Relaxed surfaces of La2Cu9Ti8Ru4O36 (Immm)

Miller indices refer to the conventional cell with roughly a = 7.4 Å, b = 7.4 Å, c = 22.2 Å. A slab's termination, or an adsorbate's site, needn't be the most stable one. Unless it was free, the lattice is the bulk crystal's, which may come from another functional.

A (001) slab (9 Cu, 2 La, 36 O, 4 Ru and 8 Ti atoms, net moment 3.7 μB), relaxed in RPBE with the first 20 atoms held:
59
Lattice="7.5152 0 0 0 7.5276 0 0 0 25.6439" pbc="T T F"
O 3.758 1.455 11.515
O 3.758 6.073 11.515
O 1.302 0 11.724
O 6.213 0 11.724
Ru 1.879 1.882 12.128
Ru 5.636 1.882 12.128
Ru 1.879 5.646 12.128
Ru 5.636 5.646 12.128
O 2.455 3.764 12.533
O 5.06 3.764 12.533
O 0 2.309 12.741
O 0 5.219 12.741
Cu 3.758 0 14.047
O 2.302 1.335 14.017
O 5.213 1.335 14.017
Cu 3.758 3.764 14.044
O 2.302 6.193 14.017
O 5.213 6.193 14.017
La 0 0 14.128
Cu 0 3.764 14.103
O 0 2.03 7.66
O 0 5.496 7.668
O 2.213 3.764 8.011
O 5.302 3.764 8.011
Ti 1.717 1.938 8.393
Ti 5.798 1.938 8.393
Ti 1.715 5.606 8.402
Ti 5.8 5.606 8.402
O 3.758 1.585 8.626
O 3.758 5.944 8.628
O 1.495 0 8.78
O 6.02 0 8.78
Cu 3.758 0.002 9.995
La 3.758 3.765 10.065
Cu 0 0.003 10.154
O 1.445 2.415 10.193
O 6.07 2.415 10.193
Cu 0 3.765 10.189
O 1.448 5.116 10.198
O 6.068 5.116 10.198
O 2.326 3.762 15.438
O 5.189 3.762 15.438
O 0 5.338 15.376
O 0 2.232 15.463
Ti 1.923 5.422 16.099
Ti 5.592 5.422 16.099
Ti 1.824 2.056 16.362
Ti 5.692 2.056 16.362
O 1.522 0.053 16.463
O 5.994 0.053 16.463
O 3.758 5.747 16.588
O 3.758 1.85 16.672
Cu 3.758 0.036 16.819
Cu 0 6.82 17.493
O 1.271 5.324 17.85
O 6.244 5.324 17.85
O 1.36 2.592 17.95
O 6.156 2.592 17.95
Cu 0 3.887 18.052

A (001) slab (9 Cu, 2 La, 36 O, 4 Ru and 8 Ti atoms, net moment 4 μB), relaxed in RPBE with the first 27 atoms held:
59
Lattice="7.5152 0 0 0 7.5276 0 0 0 25.6439" pbc="T T F"
Cu 0 3.887 6.342
O 1.36 2.592 6.444
O 6.156 2.592 6.444
O 1.271 5.324 6.544
O 6.244 5.324 6.544
Cu 0 6.82 6.901
Cu 3.758 0.036 7.575
O 3.758 1.85 7.722
O 3.758 5.747 7.806
O 1.522 0.053 7.931
O 5.994 0.053 7.931
Ti 1.824 2.056 8.032
Ti 5.692 2.056 8.032
Ti 1.923 5.422 8.294
Ti 5.592 5.422 8.294
O 0 2.232 8.931
O 2.326 3.762 8.956
O 5.189 3.762 8.956
O 0 5.338 9.018
La 0 0 10.266
Cu 3.758 0 10.347
Cu 0 3.764 10.291
Cu 3.758 3.764 10.35
O 2.302 1.335 10.377
O 5.213 1.335 10.377
O 2.302 6.193 10.377
O 5.213 6.193 10.377
O 0 2.32 11.644
O 0 5.193 11.68
O 2.469 3.761 11.872
O 5.046 3.761 11.872
Ru 1.909 1.854 12.194
Ru 5.606 1.854 12.194
Ru 1.9 5.655 12.224
Ru 5.615 5.655 12.224
O 1.301 7.521 12.637
O 6.214 7.521 12.637
O 3.758 1.448 12.94
O 3.758 6.062 12.952
Cu 0 3.751 14.142
Cu 0 0 14.216
O 1.449 2.397 14.156
O 6.066 2.397 14.156
O 1.448 5.111 14.168
O 6.067 5.111 14.168
La 3.758 3.755 14.301
Cu 3.758 7.517 14.441
O 1.496 7.515 15.577
O 6.019 7.515 15.577
O 3.758 1.567 15.778
O 3.758 5.938 15.794
Ti 1.713 1.927 15.96
Ti 5.802 1.927 15.96
Ti 1.713 5.591 15.968
Ti 5.802 5.591 15.968
O 2.206 3.75 16.348
O 5.309 3.75 16.348
O 0 2.016 16.697
O 0 5.489 16.706

A (001) slab with O added as an adsorbate (9 Cu, 2 La, 37 O, 4 Ru and 8 Ti atoms, net moment 5.1 μB), relaxed in RPBE with the first 27 atoms held:
60
Lattice="7.5152 0 0 0 7.5276 0 0 0 25.6439" pbc="T T F"
Cu 0 3.887 6.342
O 1.36 2.592 6.444
O 6.156 2.592 6.444
O 1.271 5.324 6.544
O 6.244 5.324 6.544
Cu 0 6.82 6.901
Cu 3.758 0.036 7.575
O 3.758 1.85 7.722
O 3.758 5.747 7.806
O 1.522 0.053 7.931
O 5.994 0.053 7.931
Ti 1.824 2.056 8.032
Ti 5.692 2.056 8.032
Ti 1.923 5.422 8.294
Ti 5.592 5.422 8.294
O 0 2.232 8.931
O 2.326 3.762 8.956
O 5.189 3.762 8.956
O 0 5.338 9.018
La 0 0 10.266
Cu 3.758 0 10.347
Cu 0 3.764 10.291
Cu 3.758 3.764 10.35
O 2.302 1.335 10.377
O 5.213 1.335 10.377
O 2.302 6.193 10.377
O 5.213 6.193 10.377
O 7.507 2.29 11.58
O 7.513 5.198 11.665
O 2.472 3.788 11.832
O 5.038 3.766 11.852
Ru 1.895 1.889 12.207
Ru 5.608 1.863 12.197
Ru 5.605 5.65 12.236
Ru 1.912 5.656 12.239
O 1.315 7.512 12.635
O 6.233 7.519 12.623
O 3.764 1.462 12.926
O 3.754 6.073 12.971
O 1.427 2.417 13.973
O 6.139 2.41 14.072
Cu 0.041 3.729 14.09
O 6.088 5.082 14.11
Cu 0.082 0.023 14.208
O 1.441 5.078 14.152
La 3.661 3.655 14.422
Cu 3.721 0.001 14.494
O 6.082 7.511 15.427
O 1.58 7.47 15.486
O 3.853 1.567 15.738
O 3.848 5.945 15.816
Ti 5.746 5.565 15.933
Ti 5.896 1.886 15.951
Ti 1.657 5.543 16.084
O 5.356 3.759 16.273
O 2.207 3.798 16.394
Ti 1.929 1.694 16.652
O 7.465 1.977 16.712
O 7.494 5.528 16.73
O 2.307 1.144 18.144

A (001) slab with O added as an adsorbate (9 Cu, 2 La, 37 O, 4 Ru and 8 Ti atoms, net moment 3.2 μB), relaxed in RPBE with the first 27 atoms held:
60
Lattice="7.5152 0 0 0 7.5276 0 0 0 25.6439" pbc="T T F"
Cu 0 3.887 6.342
O 1.36 2.592 6.444
O 6.156 2.592 6.444
O 1.271 5.324 6.544
O 6.244 5.324 6.544
Cu 0 6.82 6.901
Cu 3.758 0.036 7.575
O 3.758 1.85 7.722
O 3.758 5.747 7.806
O 1.522 0.053 7.931
O 5.994 0.053 7.931
Ti 1.824 2.056 8.032
Ti 5.692 2.056 8.032
Ti 1.923 5.422 8.294
Ti 5.592 5.422 8.294
O 0 2.232 8.931
O 2.326 3.762 8.956
O 5.189 3.762 8.956
O 0 5.338 9.018
La 0 0 10.266
Cu 3.758 0 10.347
Cu 0 3.764 10.291
Cu 3.758 3.764 10.35
O 2.302 1.335 10.377
O 5.213 1.335 10.377
O 2.302 6.193 10.377
O 5.213 6.193 10.377
O 0.002 2.322 11.652
O 0.006 5.189 11.674
O 2.473 3.749 11.884
O 5.043 3.757 11.865
Ru 1.906 1.849 12.196
Ru 5.61 1.852 12.214
Ru 1.894 5.64 12.216
Ru 5.63 5.649 12.207
O 1.322 7.516 12.647
O 6.228 7.517 12.613
O 3.763 6.023 12.923
O 3.753 1.446 12.978
Cu 7.493 3.733 14.142
O 6.083 5.118 14.132
Cu 0.03 0.025 14.177
O 1.424 2.379 14.195
O 6.048 2.397 14.158
O 1.442 5.101 14.173
La 3.796 3.775 14.279
Cu 3.774 7.432 14.371
O 6.11 7.524 15.502
O 1.527 7.524 15.602
O 3.745 1.477 15.749
O 3.811 5.925 15.742
Ti 5.818 5.687 15.913
Ti 1.63 1.997 16.017
Ti 1.696 5.634 15.952
Ti 5.826 1.983 16.145
O 5.358 3.778 16.303
O 2.247 3.724 16.351
O 0.025 5.482 16.686
O 0.018 2.027 16.866
O 4.293 1.308 17.107

A (001) slab with O added as an adsorbate (9 Cu, 2 La, 37 O, 4 Ru and 8 Ti atoms, net moment 3 μB), relaxed in RPBE with the first 27 atoms held:
60
Lattice="7.5152 0 0 0 7.5276 0 0 0 25.6439" pbc="T T F"
Cu 0 3.887 6.342
O 1.36 2.592 6.444
O 6.156 2.592 6.444
O 1.271 5.324 6.544
O 6.244 5.324 6.544
Cu 0 6.82 6.901
Cu 3.758 0.036 7.575
O 3.758 1.85 7.722
O 3.758 5.747 7.806
O 1.522 0.053 7.931
O 5.994 0.053 7.931
Ti 1.824 2.056 8.032
Ti 5.692 2.056 8.032
Ti 1.923 5.422 8.294
Ti 5.592 5.422 8.294
O 0 2.232 8.931
O 2.326 3.762 8.956
O 5.189 3.762 8.956
O 0 5.338 9.018
La 0 0 10.266
Cu 3.758 0 10.347
Cu 0 3.764 10.291
Cu 3.758 3.764 10.35
O 2.302 1.335 10.377
O 5.213 1.335 10.377
O 2.302 6.193 10.377
O 5.213 6.193 10.377
O 7.496 2.32 11.644
O 7.496 5.193 11.683
O 2.461 3.76 11.856
O 5.03 3.759 11.893
Ru 1.89 1.862 12.178
Ru 5.59 1.855 12.21
Ru 1.881 5.644 12.207
Ru 5.601 5.65 12.243
O 1.299 7.519 12.594
O 6.194 7.522 12.675
O 3.733 1.451 12.917
O 3.735 6.057 12.93
Cu 0.007 0.001 14.149
O 1.377 2.403 14.109
O 1.378 5.097 14.119
O 5.991 2.402 14.239
Cu 7.425 3.746 14.162
O 5.992 5.091 14.248
La 3.748 3.751 14.276
Cu 3.666 7.514 14.381
O 5.828 7.505 15.403
O 1.337 7.505 15.571
O 3.584 1.576 15.706
O 3.584 5.912 15.725
Ti 1.71 1.939 15.9
Ti 1.706 5.603 15.894
Ti 5.763 1.969 16.13
Ti 5.766 5.525 16.14
O 2.11 3.741 16.315
O 5.177 3.744 16.489
O 7.442 2.066 16.694
O 7.445 5.416 16.703
O 5.647 7.509 16.878

A (001) slab with O2H added as an adsorbate (9 Cu, 1 H, 2 La, 38 O, 4 Ru and 8 Ti atoms, net moment 4.2 μB), relaxed in RPBE with the first 27 atoms held:
62
Lattice="7.5152 0 0 0 7.5276 0 0 0 25.6439" pbc="T T F"
Cu 0 3.887 6.342
O 1.36 2.592 6.444
O 6.156 2.592 6.444
O 1.271 5.324 6.544
O 6.244 5.324 6.544
Cu 0 6.82 6.901
Cu 3.758 0.036 7.575
O 3.758 1.85 7.722
O 3.758 5.747 7.806
O 1.522 0.053 7.931
O 5.994 0.053 7.931
Ti 1.824 2.056 8.032
Ti 5.692 2.056 8.032
Ti 1.923 5.422 8.294
Ti 5.592 5.422 8.294
O 0 2.232 8.931
O 2.326 3.762 8.956
O 5.189 3.762 8.956
O 0 5.338 9.018
La 0 0 10.266
Cu 3.758 0 10.347
Cu 0 3.764 10.291
Cu 3.758 3.764 10.35
O 2.302 1.335 10.377
O 5.213 1.335 10.377
O 2.302 6.193 10.377
O 5.213 6.193 10.377
O 7.508 2.318 11.633
O 0 5.203 11.647
O 2.476 3.764 11.86
O 5.034 3.75 11.862
Ru 1.903 1.869 12.188
Ru 5.595 1.86 12.211
Ru 1.895 5.646 12.213
Ru 5.616 5.637 12.248
O 1.293 7.523 12.619
O 6.208 7.517 12.612
O 3.747 1.455 12.938
O 3.747 6.063 12.94
O 1.384 2.42 14.099
Cu 7.427 3.765 14.128
O 1.389 5.093 14.101
O 6.029 5.099 14.1
Cu 7.471 7.516 14.138
O 6.035 2.393 14.181
La 3.846 3.797 14.368
Cu 3.734 7.513 14.394
O 6.018 7.48 15.443
O 1.381 7.509 15.49
O 3.611 1.537 15.742
O 3.632 5.966 15.756
Ti 1.717 1.962 15.887
Ti 1.696 5.635 15.884
Ti 5.831 1.972 16.171
O 2.164 3.744 16.277
O 5.305 3.722 16.399
Ti 5.796 5.84 16.352
O 0 2.004 16.749
O 0.018 5.456 16.715
H 4.084 0.545 17.358
O 4.937 0.647 17.848
O 5.42 6.805 17.973

A (001) slab with O2H added as an adsorbate (9 Cu, 1 H, 2 La, 38 O, 4 Ru and 8 Ti atoms, net moment 4.2 μB), relaxed in RPBE with the first 27 atoms held:
62
Lattice="7.5152 0 0 0 7.5276 0 0 0 25.6439" pbc="T T F"
Cu 0 3.887 6.342
O 1.36 2.592 6.444
O 6.156 2.592 6.444
O 1.271 5.324 6.544
O 6.244 5.324 6.544
Cu 0 6.82 6.901
Cu 3.758 0.036 7.575
O 3.758 1.85 7.722
O 3.758 5.747 7.806
O 1.522 0.053 7.931
O 5.994 0.053 7.931
Ti 1.824 2.056 8.032
Ti 5.692 2.056 8.032
Ti 1.923 5.422 8.294
Ti 5.592 5.422 8.294
O 0 2.232 8.931
O 2.326 3.762 8.956
O 5.189 3.762 8.956
O 0 5.338 9.018
La 0 0 10.266
Cu 3.758 0 10.347
Cu 0 3.764 10.291
Cu 3.758 3.764 10.35
O 2.302 1.335 10.377
O 5.213 1.335 10.377
O 2.302 6.193 10.377
O 5.213 6.193 10.377
O 0.005 2.32 11.637
O 0 5.206 11.644
O 2.48 3.749 11.86
O 5.038 3.764 11.861
Ru 1.918 1.857 12.208
Ru 5.609 1.866 12.192
Ru 1.899 5.637 12.248
Ru 5.621 5.648 12.213
O 1.305 7.517 12.614
O 6.222 7.524 12.626
O 3.762 1.452 12.934
O 3.768 6.069 12.927
O 6.107 2.422 14.11
Cu 0.079 3.762 14.13
O 1.481 5.096 14.094
O 6.138 5.096 14.104
O 1.47 2.391 14.182
Cu 0.049 7.516 14.153
La 3.681 3.799 14.35
Cu 3.766 7.524 14.399
O 1.526 7.477 15.441
O 6.126 7.523 15.496
O 3.861 1.569 15.745
O 3.913 5.93 15.691
Ti 5.762 1.949 15.9
Ti 5.812 5.635 15.886
Ti 1.706 1.964 16.13
O 5.383 3.754 16.299
O 2.204 3.751 16.386
Ti 1.741 5.808 16.355
O 0.01 2.005 16.727
O 0.001 5.543 16.756
O 2.354 6.74 17.94
O 2.001 0.623 18.087
H 1.089 0.569 18.44

A (001) slab with O2H added as an adsorbate (9 Cu, 1 H, 2 La, 38 O, 4 Ru and 8 Ti atoms, net moment 2.3 μB), relaxed in RPBE with the first 27 atoms held:
62
Lattice="7.5152 0 0 0 7.5276 0 0 0 25.6439" pbc="T T F"
Cu 0 3.887 6.342
O 1.36 2.592 6.444
O 6.156 2.592 6.444
O 1.271 5.324 6.544
O 6.244 5.324 6.544
Cu 0 6.82 6.901
Cu 3.758 0.036 7.575
O 3.758 1.85 7.722
O 3.758 5.747 7.806
O 1.522 0.053 7.931
O 5.994 0.053 7.931
Ti 1.824 2.056 8.032
Ti 5.692 2.056 8.032
Ti 1.923 5.422 8.294
Ti 5.592 5.422 8.294
O 0 2.232 8.931
O 2.326 3.762 8.956
O 5.189 3.762 8.956
O 0 5.338 9.018
La 0 0 10.266
Cu 3.758 0 10.347
Cu 0 3.764 10.291
Cu 3.758 3.764 10.35
O 2.302 1.335 10.377
O 5.213 1.335 10.377
O 2.302 6.193 10.377
O 5.213 6.193 10.377
O 0 2.322 11.643
O 0.011 5.223 11.634
O 5.045 3.747 11.844
O 2.467 3.766 11.873
Ru 1.91 1.864 12.199
Ru 5.605 1.852 12.192
Ru 5.631 5.646 12.248
Ru 1.898 5.665 12.227
O 1.291 0.003 12.647
O 6.228 0.004 12.641
O 3.748 6.08 12.915
O 3.755 1.47 12.952
O 6.068 5.115 14.042
O 1.427 2.43 14.148
O 6.074 2.414 14.136
Cu 7.478 3.795 14.125
O 1.399 5.133 14.152
Cu 0 7.499 14.23
La 3.807 3.822 14.336
Cu 3.765 0.001 14.386
O 1.509 0.013 15.566
O 6.054 0.007 15.57
O 3.789 1.573 15.748
O 3.77 5.979 15.653
Ti 5.81 1.833 15.923
Ti 1.7 1.952 15.942
Ti 1.666 5.602 15.986
O 2.23 3.776 16.327
O 5.3 3.798 16.351
Ti 5.618 5.618 16.466
O 0.006 2.064 16.67
O 0.015 5.513 16.707
O 5.146 6.143 18.213
O 3.75 5.936 18.587
H 3.84 5.161 19.177

A (001) slab with O2H added as an adsorbate (9 Cu, 1 H, 2 La, 38 O, 4 Ru and 8 Ti atoms, net moment 4.2 μB), relaxed in RPBE with the first 27 atoms held:
62
Lattice="7.5152 0 0 0 7.5276 0 0 0 25.6439" pbc="T T F"
Cu 0 3.887 6.342
O 1.36 2.592 6.444
O 6.156 2.592 6.444
O 1.271 5.324 6.544
O 6.244 5.324 6.544
Cu 0 6.82 6.901
Cu 3.758 0.036 7.575
O 3.758 1.85 7.722
O 3.758 5.747 7.806
O 1.522 0.053 7.931
O 5.994 0.053 7.931
Ti 1.824 2.056 8.032
Ti 5.692 2.056 8.032
Ti 1.923 5.422 8.294
Ti 5.592 5.422 8.294
O 0 2.232 8.931
O 2.326 3.762 8.956
O 5.189 3.762 8.956
O 0 5.338 9.018
La 0 0 10.266
Cu 3.758 0 10.347
Cu 0 3.764 10.291
Cu 3.758 3.764 10.35
O 2.302 1.335 10.377
O 5.213 1.335 10.377
O 2.302 6.193 10.377
O 5.213 6.193 10.377
O 0 2.322 11.638
O 7.504 5.217 11.634
O 2.476 3.746 11.845
O 5.038 3.767 11.875
Ru 1.915 1.855 12.192
Ru 5.604 1.867 12.199
Ru 1.885 5.639 12.244
Ru 5.613 5.658 12.223
O 1.293 0.001 12.636
O 6.21 0 12.642
O 3.76 1.458 12.945
O 3.764 6.078 12.925
O 1.443 5.108 14.033
O 1.446 2.414 14.129
O 6.089 2.431 14.143
Cu 0.034 3.793 14.122
O 6.111 5.129 14.146
Cu 7.505 7.498 14.218
Cu 3.751 0.002 14.412
La 3.702 3.828 14.357
O 5.984 0.019 15.544
O 1.443 0.004 15.558
O 3.734 5.963 15.692
O 3.695 1.593 15.779
Ti 1.723 1.82 15.916
Ti 5.832 1.955 15.952
Ti 5.839 5.603 15.987
O 5.286 3.777 16.324
O 2.182 3.803 16.356
Ti 1.891 5.618 16.483
O 7.501 2.054 16.677
O 7.481 5.53 16.714
O 2.325 6.151 18.236
O 3.712 5.955 18.643
H 3.602 5.236 19.296

A (001) slab with O2H added as an adsorbate (9 Cu, 1 H, 2 La, 38 O, 4 Ru and 8 Ti atoms, net moment 7.4 μB), relaxed in RPBE with the first 32 atoms held:
62
Lattice="7.5152 0 0 0 7.5276 0 0 0 25.6439" pbc="T T F"
O 0 2.03 6.41
O 0 5.496 6.418
O 2.213 3.764 6.761
O 5.302 3.764 6.761
Ti 1.717 1.938 7.143
Ti 5.798 1.938 7.143
Ti 1.715 5.606 7.152
Ti 5.8 5.606 7.152
O 3.758 1.585 7.376
O 3.758 5.944 7.378
O 1.495 0 7.53
O 6.02 0 7.53
Cu 3.758 0.002 8.745
La 3.758 3.765 8.815
Cu 0 0.003 8.904
O 1.445 2.415 8.943
O 6.07 2.415 8.943
Cu 0 3.765 8.939
O 1.448 5.116 8.948
O 6.068 5.116 8.948
O 3.758 1.455 10.265
O 3.758 6.073 10.265
O 1.302 0 10.474
O 6.213 0 10.474
Ru 1.879 1.882 10.878
Ru 5.636 1.882 10.878
Ru 1.879 5.646 10.878
Ru 5.636 5.646 10.878
O 2.455 3.764 11.283
O 5.06 3.764 11.283
O 0 2.309 11.491
O 0 5.219 11.491
Cu 3.76 0.002 12.635
O 2.325 1.323 12.639
O 5.198 1.312 12.633
O 2.32 6.219 12.631
O 5.19 6.201 12.656
Cu 0.007 3.762 12.923
Cu 3.747 3.777 12.929
La 0.001 7.524 12.991
O 7.508 2.122 14.268
O 2.234 3.834 14.278
O 5.263 3.758 14.293
O 7.507 5.401 14.298
Ti 1.879 2.124 15.106
Ti 5.614 5.429 15.098
O 1.722 7.502 15.069
O 5.788 7.502 15.085
Ti 5.723 1.978 15.166
Ti 1.777 5.561 15.195
O 3.786 1.839 15.327
O 3.723 5.67 15.435
Cu 3.751 7.522 15.413
O 1.467 2.523 16.736
O 6.242 2.28 16.824
O 6.099 5.052 16.813
Cu 0.014 3.72 16.906
O 1.169 5.36 16.901
Cu 7.219 6.361 17.689
H 6.876 1.346 17.966
O 7.201 0.67 18.672
O 6.068 7.33 18.759

A (001) slab (9 Cu, 2 La, 36 O, 4 Ru and 8 Ti atoms, net moment 3.1 μB), relaxed in RPBE with the first 32 atoms held:
59
Lattice="7.5152 0 0 0 7.5276 0 0 0 25.6439" pbc="T T F"
O 0 2.03 6.41
O 0 5.496 6.418
O 2.213 3.764 6.761
O 5.302 3.764 6.761
Ti 1.717 1.938 7.143
Ti 5.798 1.938 7.143
Ti 1.715 5.606 7.152
Ti 5.8 5.606 7.152
O 3.758 1.585 7.376
O 3.758 5.944 7.378
O 1.495 0 7.53
O 6.02 0 7.53
Cu 3.758 0.002 8.745
La 3.758 3.765 8.815
Cu 0 0.003 8.904
O 1.445 2.415 8.943
O 6.07 2.415 8.943
Cu 0 3.765 8.939
O 1.448 5.116 8.948
O 6.068 5.116 8.948
O 3.758 1.455 10.265
O 3.758 6.073 10.265
O 1.302 0 10.474
O 6.213 0 10.474
Ru 1.879 1.882 10.878
Ru 5.636 1.882 10.878
Ru 1.879 5.646 10.878
Ru 5.636 5.646 10.878
O 2.455 3.764 11.283
O 5.06 3.764 11.283
O 0 2.309 11.491
O 0 5.219 11.491
O 2.329 1.318 12.649
O 5.186 1.318 12.649
Cu 3.758 0.004 12.693
O 2.305 6.214 12.737
O 5.21 6.214 12.736
Cu 3.759 3.708 12.828
La 0.001 0.082 12.941
Cu -0.001 3.763 12.864
O 0.002 5.363 14.118
O 0.002 2.257 14.244
O 2.317 3.751 14.21
O 5.206 3.751 14.21
Ti 1.919 5.431 14.841
Ti 5.6 5.431 14.843
O 1.499 0.091 15.168
O 6.02 0.091 15.168
Ti 1.822 2.075 15.198
Ti 5.697 2.074 15.2
O 3.759 5.769 15.272
O 3.761 1.862 15.442
Cu 3.758 0.044 15.597
Cu 0.002 6.821 16.255
O 1.301 5.351 16.589
O 6.218 5.351 16.59
O 1.369 2.587 16.781
O 6.155 2.586 16.783
Cu 0.003 3.915 16.851
